Relaxed structures: P6222 TaGe2(10-11) on P63/mmc Ru(10-11)

1 cell of TaGe2(10-11) on 3 of Ru(10-11), with [1-210] along [2-1-1-3]; the film is strained by +3.0% and −3.2% in the plane and +0.6% along its normal. The learned potential PET-MAD placed the film on the substrate, for up to three pairs of terminations. DFT then relaxed up to 6 Å on each side of the interface, with the rest of the substrate held and the rest of the film rigid, and the same atoms of each slab alone.

The interface (24 Ge, 36 Ru and 12 Ta atoms), relaxed in r2SCAN+rVV10:
72
Lattice="1.3496 4.8653 0 -8.0975 0 0 0 0 40.32" pbc="T T F"
Ru -5.4 4.692 7.235
Ru -2.7 4.692 7.235
Ru -0.001 4.692 7.235
Ru -6.748 2.472 7.519
Ru -4.049 2.472 7.519
Ru -1.35 2.472 7.519
Ru -5.4 0.918 9.191
Ru -2.701 0.918 9.191
Ru -0.002 0.918 9.191
Ru -5.399 3.544 9.495
Ru -2.7 3.544 9.495
Ru 0 3.544 9.495
Ru -6.749 2.057 11.245
Ru -4.049 2.057 11.245
Ru -1.35 2.057 11.245
Ru -6.748 4.677 11.581
Ru -4.049 4.677 11.581
Ru -1.35 4.677 11.581
Ru -5.399 3.197 13.28
Ru -2.689 3.193 13.289
Ru -0.005 3.189 13.291
Ru -6.754 0.935 13.609
Ru -4.043 0.938 13.608
Ru -1.352 0.931 13.61
Ru -6.748 4.348 15.347
Ru -4.036 4.322 15.319
Ru -1.355 4.336 15.359
Ru -5.376 2.073 15.661
Ru -2.7 2.07 15.692
Ru -0.006 2.093 15.671
Ru -6.707 0.552 17.294
Ru -4.085 0.528 17.356
Ru -1.362 0.543 17.422
Ru -6.715 3.218 17.642
Ru -4.036 3.184 17.67
Ru -1.38 3.227 17.773
Ge 0.107 1.673 19.039
Ge -2.983 1.477 19.281
Ge -5.381 4.1 19.574
Ta 0.038 4.249 20.014
Ta -2.865 3.999 20.356
Ta -6.898 1.292 21.344
Ge -1.344 2.035 21.267
Ge -4.418 1.88 21.589
Ge -6.883 3.922 22.354
Ge -1.339 4.783 22.392
Ge -4.433 4.469 22.993
Ge -0.238 1.686 23.607
Ta -2.752 2.535 23.62
Ta -5.827 2.248 24.176
Ge -4.09 0.329 24.831
Ta -0.252 4.369 24.797
Ge -7.223 0.053 25.38
Ge -1.643 2.201 26.031
Ge -4.115 3.025 26.022
Ge -7.273 2.721 26.62
Ta -5.513 0.8 27.229
Ge -1.678 4.814 27.215
Ta -0.544 0.507 27.8
Ta -3.049 2.624 28.423
Ge -5.551 3.456 28.449
Ge -0.601 3.191 29.015
Ge -4.439 0.497 29.645
Ge -6.97 1.3 29.668
Ge -1.932 1.024 30.395
Ge -4.452 3.043 30.806
Ta -6.942 3.936 30.764
Ta -2.009 3.653 31.392
Ta -5.935 0.852 31.986
Ge -0.151 2.006 32.285
Ge -3.34 1.451 32.677
Ge -5.392 3.359 33.144

The strained slab of P6222 TaGe2(10-11) alone (24 Ge and 12 Ta atoms), relaxed in r2SCAN+rVV10:
36
Lattice="1.3496 4.8653 0 -8.0975 0 0 0 0 28" pbc="T T F"
Ge -0.52 1.734 6.828
Ge -3.168 1.275 7.249
Ge -5.478 3.791 7.791
Ta 0.08 4.179 8.01
Ta -2.999 3.997 8.603
Ta -6.918 1.316 9.227
Ge -1.361 2.036 9.189
Ge -4.426 1.821 9.545
Ge -6.892 3.938 10.351
Ge -1.281 4.808 10.37
Ge -4.458 4.504 10.964
Ge -0.227 1.7 11.568
Ta -2.747 2.566 11.562
Ta -5.826 2.264 12.158
Ge -4.081 0.343 12.804
Ta -0.243 4.383 12.77
Ge -7.214 0.067 13.353
Ge -1.635 2.215 14.003
Ge -4.106 3.039 13.995
Ge -7.264 2.735 14.592
Ta -5.504 0.814 15.201
Ge -1.67 4.828 15.187
Ta -0.535 0.521 15.772
Ta -3.04 2.638 16.395
Ge -5.543 3.47 16.421
Ge -0.592 3.205 16.987
Ge -4.43 0.511 17.617
Ge -6.962 1.314 17.64
Ge -1.923 1.038 18.367
Ta -6.934 3.95 18.736
Ge -4.443 3.057 18.778
Ta -2 3.667 19.365
Ta -5.926 0.866 19.959
Ge -0.142 2.021 20.257
Ge -3.331 1.465 20.65
Ge -5.383 3.373 21.116

The interface (24 Ge, 36 Ru and 12 Ta atoms), relaxed in r2SCAN+rVV10:
72
Lattice="1.3496 4.8653 0 -8.0975 0 0 0 0 40.32" pbc="T T F"
Ru -5.4 4.692 7.397
Ru -2.7 4.692 7.397
Ru -0.001 4.692 7.397
Ru -6.748 2.472 7.681
Ru -4.049 2.472 7.681
Ru -1.35 2.472 7.681
Ru -5.4 0.918 9.353
Ru -2.701 0.918 9.353
Ru -0.002 0.918 9.353
Ru -5.399 3.544 9.658
Ru -2.7 3.544 9.658
Ru 0 3.544 9.658
Ru -6.749 2.057 11.407
Ru -4.049 2.057 11.407
Ru -1.35 2.057 11.407
Ru -6.748 4.677 11.744
Ru -4.049 4.677 11.744
Ru -1.35 4.677 11.744
Ru -5.396 3.19 13.448
Ru 0 3.185 13.445
Ru -2.692 3.193 13.455
Ru -6.753 0.93 13.773
Ru -4.038 0.939 13.772
Ru -1.345 0.927 13.777
Ru -6.762 4.339 15.515
Ru -4.011 4.348 15.479
Ru -1.35 4.319 15.487
Ru -5.389 2.083 15.839
Ru -0.022 2.099 15.846
Ru -2.685 2.046 15.864
Ru -6.768 0.609 17.403
Ru -4.053 0.529 17.624
Ru -1.306 0.538 17.589
Ru -4.049 3.125 17.746
Ru -6.706 3.168 17.908
Ru -1.296 3.239 17.886
Ge -2.617 1.901 19.406
Ge -4.729 4.568 19.474
Ta 0.026 1.592 19.695
Ta -5.054 1.943 20.278
Ge -6.823 3.819 20.715
Ta -1.174 4.522 20.786
Ge -3.545 3.931 21.554
Ge -6.734 1.058 22.132
Ge -1.139 1.866 22.063
Ge -3.587 1.306 22.687
Ge 0.26 4.141 23.209
Ta -5.349 3.26 23.302
Ta -2.205 3.541 23.922
Ge -5.315 0.609 24.542
Ta 0.275 1.452 24.501
Ge -2.2 0.874 25.076
Ge -3.958 2.767 25.718
Ge -6.43 3.591 25.726
Ge -0.8 3.071 26.316
Ta -3.91 0.126 26.924
Ge -6.395 0.978 26.91
Ta -0.779 0.42 27.52
Ta -5.009 3.154 28.101
Ge -2.528 2.332 28.169
Ge 0.651 2.607 28.719
Ge -4.974 0.44 29.345
Ge -1.099 4.48 29.383
Ge -6.094 4.755 30.027
Ta -1.089 1.851 30.445
Ge -3.563 2.688 30.601
Ta -6.072 2.17 31.106
Ta -3.546 0.061 31.685
Ge 0.257 4.046 32
Ge -4.65 4.246 32.4
Ge 0.18 1.513 32.937
Ge -2.317 2.311 32.93

The strained slab of P6222 TaGe2(10-11) alone (24 Ge and 12 Ta atoms), relaxed in r2SCAN+rVV10:
36
Lattice="1.3496 4.8653 0 -8.0975 0 0 0 0 28" pbc="T T F"
Ge -4.908 4.721 6.992
Ge -2.515 2.162 7.628
Ta -0.025 1.58 7.885
Ta -5.007 1.884 8.419
Ge -6.766 3.828 8.452
Ta -1.098 4.574 8.997
Ge -3.631 4.096 9.243
Ge -6.746 1.055 10.159
Ge -1.108 1.933 10.177
Ge -3.552 1.369 10.727
Ge 0.345 4.183 11.233
Ta -5.288 3.27 11.281
Ta -2.174 3.607 11.93
Ge -5.271 0.644 12.538
Ta 0.334 1.491 12.561
Ge -2.154 0.922 13.098
Ge -3.912 2.815 13.739
Ge -6.384 3.639 13.748
Ge -0.754 3.119 14.337
Ta -3.864 0.174 14.946
Ge -6.349 1.025 14.932
Ta -0.733 0.467 15.541
Ta -4.963 3.201 16.123
Ge -2.482 2.38 16.19
Ge 0.697 2.655 16.741
Ge -4.929 0.487 17.367
Ge -1.053 4.528 17.404
Ge -6.048 4.802 18.049
Ta -1.044 1.898 18.467
Ge -3.517 2.735 18.622
Ta -6.026 2.217 19.127
Ta -3.5 0.109 19.707
Ge 0.303 4.093 20.022
Ge -4.604 4.294 20.422
Ge 0.226 1.561 20.959
Ge -2.271 2.359 20.952

The interface (24 Ge, 36 Ru and 12 Ta atoms), relaxed in r2SCAN+rVV10:
72
Lattice="1.3496 4.8653 0 -8.0975 0 0 0 0 40.32" pbc="T T F"
Ru -5.4 4.692 7.405
Ru -2.7 4.692 7.405
Ru -0.001 4.692 7.405
Ru -6.748 2.472 7.689
Ru -4.049 2.472 7.689
Ru -1.35 2.472 7.689
Ru -5.4 0.918 9.361
Ru -2.701 0.918 9.361
Ru -0.002 0.918 9.361
Ru -5.399 3.544 9.665
Ru -2.7 3.544 9.665
Ru 0 3.544 9.665
Ru -6.749 2.057 11.415
Ru -4.049 2.057 11.415
Ru -1.35 2.057 11.415
Ru -6.748 4.677 11.751
Ru -4.049 4.677 11.751
Ru -1.35 4.677 11.751
Ru -5.393 3.194 13.458
Ru -2.704 3.188 13.454
Ru 0.007 3.193 13.45
Ru -6.74 0.94 13.786
Ru -4.059 0.937 13.775
Ru -1.35 0.936 13.782
Ru -6.72 4.329 15.503
Ru -4.043 4.334 15.517
Ru -1.37 4.342 15.467
Ru -2.708 2.094 15.836
Ru 0.026 2.095 15.837
Ru -5.394 2.079 15.877
Ru -1.336 0.537 17.424
Ru -6.75 0.497 17.55
Ru -4.046 0.542 17.584
Ru -1.346 3.218 17.796
Ru -6.74 3.148 17.936
Ru -4.057 3.226 17.981
Ge -0.019 1.43 19.314
Ge -2.63 1.688 19.263
Ge -5.445 1.534 19.495
Ge -0.009 4.008 19.879
Ta -2.593 4.306 20.273
Ta -5.522 4.041 20.648
Ta -1.375 1.352 21.575
Ge -3.914 2.117 21.585
Ge -6.993 1.999 21.957
Ge -1.401 3.998 22.639
Ge -3.944 4.851 22.668
Ge 1.068 4.541 23.269
Ge -2.817 1.768 23.913
Ta -5.321 2.617 23.925
Ta -0.32 2.32 24.476
Ge -6.679 0.41 25.118
Ta -2.841 4.45 25.084
Ge -1.714 0.134 25.668
Ge -4.232 2.282 26.318
Ge -6.704 3.106 26.309
Ge -1.764 2.802 26.907
Ge -5.617 0.031 27.502
Ta -0.004 0.882 27.516
Ta -3.138 0.578 28.074
Ta -5.655 2.698 28.725
Ge -0.03 3.525 28.809
Ge -3.194 3.27 29.284
Ge -7.058 0.503 29.906
Ge -1.464 1.371 29.897
Ge -4.593 1.1 30.729
Ta -1.462 4.034 31.049
Ge -7.156 3.118 31.561
Ta -4.625 3.706 31.646
Ta -0.46 0.876 32.148
Ge -2.733 2.061 32.498
Ge -6.042 1.305 32.956

The strained slab of P6222 TaGe2(10-11) alone (24 Ge and 12 Ta atoms), relaxed in r2SCAN+rVV10:
36
Lattice="1.3496 4.8653 0 -8.0975 0 0 0 0 28" pbc="T T F"
Ge -0.223 0.759 7.011
Ge -2.573 1.829 7.017
Ge -5.635 1.345 7.492
Ge -0.028 3.611 8.119
Ta -2.472 4.371 8.316
Ta -5.605 4.08 8.864
Ge -3.871 2.153 9.357
Ta -1.364 1.377 9.549
Ge -6.955 1.894 9.879
Ge -1.38 4.014 10.649
Ge -5.221 0.015 10.663
Ge 1.061 4.546 11.255
Ge -2.82 1.772 11.834
Ta -5.306 2.647 11.884
Ta -0.313 2.331 12.461
Ge -6.672 0.421 13.103
Ta -2.834 4.462 13.069
Ge -1.708 0.145 13.652
Ge -4.225 2.293 14.302
Ge -6.697 3.117 14.294
Ge -1.758 2.813 14.892
Ge -5.61 0.042 15.486
Ta 0.003 0.893 15.5
Ta -3.131 0.589 16.059
Ta -5.649 2.709 16.71
Ge -0.023 3.536 16.794
Ge -3.187 3.281 17.269
Ge -7.051 0.514 17.89
Ge -1.458 1.382 17.881
Ge -4.586 1.112 18.714
Ta -1.455 4.045 19.033
Ge -7.149 3.129 19.546
Ta -4.618 3.718 19.631
Ta -0.454 0.887 20.133
Ge -2.727 2.072 20.483
Ge -6.035 1.316 20.94
